Relaxed surfaces of TeS12Se2Mg15 (Imm2)

Miller indices refer to the conventional cell with roughly a = 3.7 Å, b = 18.7 Å, c = 15.9 Å. A slab's termination, or an adsorbate's site, needn't be the most stable one. Unless it was free, the lattice is the bulk crystal's, which may come from another functional.

A (001) slab (30 Mg, 24 S, 4 Se and 2 Te atoms), relaxed in r2SCAN with the first 20 atoms held:
60
Lattice="3.7441 0 0 0 18.7272 0 0 0 27.6185" pbc="T T F"
Mg 1.872 9.364 12.298
Mg 1.872 5.526 12.441
Se 0 7.43 12.417
Se 0 11.297 12.417
Mg 1.872 13.201 12.441
S 0 0 12.517
Mg 1.872 1.882 12.49
S 0 3.726 12.506
S 0 15.001 12.506
Mg 1.872 16.845 12.49
Mg 0 0 15.114
S 1.872 1.859 15.101
Mg 0 3.698 15.132
S 1.872 5.525 15.141
Te 1.872 9.364 15.148
S 1.872 13.202 15.141
Mg 0 15.029 15.132
S 1.872 16.869 15.101
Mg 0 7.257 15.209
Mg 0 11.471 15.209
Te 0 0 6.797
S 0 3.854 7.211
S 0 7.508 7.156
S 0 11.219 7.156
S 0 14.873 7.211
Mg 1.872 9.364 7.329
Mg 1.872 2.091 7.36
Mg 1.872 5.672 7.374
Mg 1.872 13.055 7.374
Mg 1.872 16.636 7.36
Mg 0 7.472 9.741
Mg 0 11.255 9.741
Mg 0 0 9.819
Mg 0 3.759 9.825
S 1.872 9.364 9.792
Mg 0 14.968 9.825
S 1.872 1.883 9.889
S 1.872 5.593 9.854
S 1.872 13.134 9.854
S 1.872 16.845 9.889
S 0 0 17.701
S 0 3.74 17.723
S 0 14.987 17.723
Mg 1.872 1.874 17.767
Mg 1.872 5.608 17.832
S 0 7.437 17.801
S 0 11.29 17.801
Mg 1.872 13.12 17.832
Mg 1.872 16.853 17.767
Mg 1.872 9.364 17.941
Mg 0 0 20.228
Mg 0 3.837 20.238
Mg 0 14.89 20.238
Mg 0 7.479 20.269
Mg 0 11.248 20.269
S 1.872 5.64 20.449
S 1.872 13.087 20.449
Se 1.872 1.906 20.521
S 1.872 9.364 20.475
Se 1.872 16.821 20.521

A (150) slab (60 Mg, 48 S, 8 Se and 4 Te atoms), relaxed in r2SCAN with the first 60 atoms held:
120
Lattice="15.4387 0 0 -7.2693 13.6202 0 0 0 22.5952" pbc="T T F"
Mg -5.099 12.417 9.808
S 15.389 0.048 9.908
S 3.646 1.004 9.938
Mg 13.141 1.386 9.94
Se 9.008 9.958 9.93
Mg 6.731 11.352 9.909
Mg 9.545 0.461 9.98
S 7.283 1.85 9.974
Mg 1.369 2.3 9.967
S 10.874 2.709 9.964
Mg 4.992 3.192 9.967
S -0.919 3.588 9.989
Mg 8.619 4.077 9.974
S 2.747 4.558 9.987
Mg 12.231 4.916 9.993
S 6.35 5.423 9.984
Mg 0.487 5.837 10.039
S 9.939 6.279 9.974
Mg 4.115 6.8 10.007
Se -1.815 7.19 10.017
Mg 7.657 7.659 9.955
S 1.876 8.153 10.039
Mg -4.184 8.472 9.974
S 5.409 9.053 9.958
Mg 3.195 10.465 9.98
Te -2.718 10.916 9.974
S 0.979 11.863 10.009
S 4.538 12.744 9.96
Mg -1.287 13.302 9.974
Mg -0.273 9.522 10.139
Mg 15.339 0.158 12.456
S 9.537 0.485 12.608
Mg 3.712 1.043 12.622
S 13.119 1.41 12.556
Mg 7.275 1.823 12.628
S 1.376 2.365 12.586
Mg 10.871 2.748 12.588
S 5.013 3.212 12.622
Mg -0.901 3.661 12.615
S 8.604 4.071 12.612
Mg 2.722 4.554 12.615
S 12.249 4.95 12.637
Mg 6.349 5.439 12.622
S 0.477 5.919 12.635
Mg 9.961 6.277 12.64
S 4.08 6.785 12.632
S 7.669 7.64 12.622
Mg 5.387 9.021 12.603
Mg 8.985 9.834 12.622
S 3.139 10.414 12.606
Se 6.738 11.32 12.578
Mg 0.925 11.826 12.628
Te -4.988 12.278 12.622
Mg 4.461 12.714 12.557
Mg -1.783 7.199 12.687
Mg 1.845 8.162 12.655
Se -4.085 8.551 12.665
S -0.394 9.514 12.687
S -1.291 13.225 12.657
Mg -2.543 10.884 12.787
Te -0.404 9.571 6.676
Se -4.192 8.559 7.112
Se 0.469 5.839 7.227
Mg -2.791 11.087 7.208
S -5.037 12.335 7.214
S 9.554 0.482 7.327
S 13.149 1.351 7.298
S 1.366 2.257 7.337
S 4.993 3.237 7.311
S 8.598 4.065 7.318
S 12.217 4.912 7.347
S 7.631 7.67 7.304
S 6.799 11.366 7.28
S -1.355 13.314 7.311
Mg 15.415 0.04 7.413
S 4.094 6.805 7.352
Mg -1.904 7.131 7.372
Mg 8.971 9.96 7.358
S 3.25 10.471 7.384
Mg 3.642 0.982 7.46
Mg 7.248 1.863 7.466
Mg 10.879 2.72 7.469
Mg -0.933 3.564 7.491
Mg 2.765 4.508 7.482
Mg 6.327 5.457 7.479
Mg 9.904 6.278 7.459
Mg 1.973 8.168 7.486
Mg 5.436 9.065 7.482
Mg 0.97 11.936 7.47
Mg 4.54 12.71 7.469
Mg 9.485 0.477 15.114
Mg 13.086 1.502 15.109
Mg 1.445 2.391 15.125
Mg 5.04 3.187 15.13
Mg 8.645 4.066 15.116
Mg 12.248 4.979 15.113
Mg 0.447 5.905 15.126
Mg 4.087 6.794 15.126
Mg 7.685 7.609 15.137
Mg 3.124 10.391 15.104
Mg -1.308 13.211 15.135
S 10.886 2.731 15.243
S -0.921 3.713 15.211
Mg -4.067 8.52 15.237
S 5.391 9.006 15.249
Mg -0.413 9.533 15.182
Mg 6.728 11.213 15.223
S 3.755 0.989 15.285
S 7.315 1.844 15.285
S 2.736 4.571 15.268
S 6.347 5.415 15.278
S 9.983 6.259 15.291
S -1.803 7.265 15.315
S 1.811 8.152 15.297
S 0.889 11.803 15.258
S -2.644 10.9 15.381
Mg -4.803 12.293 15.387
Se 4.471 12.698 15.369
Se 9.065 9.868 15.483
Te 0.005 0.066 15.919

A (001) slab (30 Mg, 24 S, 4 Se and 2 Te atoms), relaxed in r2SCAN with the first 20 atoms held:
60
Lattice="3.7441 0 0 0 18.7272 0 0 0 27.7306" pbc="T T F"
S 0 7.505 12.521
Mg 1.872 9.364 12.534
S 0 11.222 12.521
Te 0 0 12.568
Mg 1.872 2.107 12.629
S 0 3.838 12.561
Mg 1.872 5.665 12.552
Mg 1.872 13.062 12.552
S 0 14.889 12.561
Mg 1.872 16.62 12.629
S 1.872 5.596 15.15
Mg 0 7.464 15.111
S 1.872 9.364 15.101
Mg 0 11.263 15.111
S 1.872 13.131 15.15
Mg 0 3.755 15.222
Mg 0 14.972 15.222
Mg 0 0 15.35
S 1.872 1.923 15.282
S 1.872 16.805 15.282
S 0 0 7.087
S 0 3.823 7.154
S 0 14.904 7.154
Mg 1.872 1.925 7.285
S 0 7.519 7.278
S 0 11.209 7.278
Mg 1.872 16.802 7.285
Mg 1.872 5.656 7.411
Mg 1.872 13.071 7.411
Mg 1.872 9.364 7.464
Mg 0 0 9.658
Mg 0 3.849 9.789
Mg 0 14.878 9.789
Se 1.872 1.939 9.865
S 1.872 5.658 9.934
Mg 0 7.514 9.881
Mg 0 11.213 9.881
S 1.872 13.069 9.934
Se 1.872 16.788 9.865
S 1.872 9.364 9.964
S 0 0 17.826
S 0 3.718 17.805
Se 0 7.455 17.81
Se 0 11.272 17.81
S 0 15.009 17.805
Mg 1.872 1.869 17.858
Mg 1.872 5.511 17.855
Mg 1.872 9.364 17.896
Mg 1.872 13.216 17.855
Mg 1.872 16.858 17.858
Mg 0 0 20.305
Mg 0 3.655 20.302
Mg 0 15.072 20.302
Mg 0 7.248 20.443
Mg 0 11.479 20.443
S 1.872 1.829 20.47
S 1.872 5.459 20.498
S 1.872 13.269 20.498
S 1.872 16.898 20.47
Te 1.872 9.364 20.981
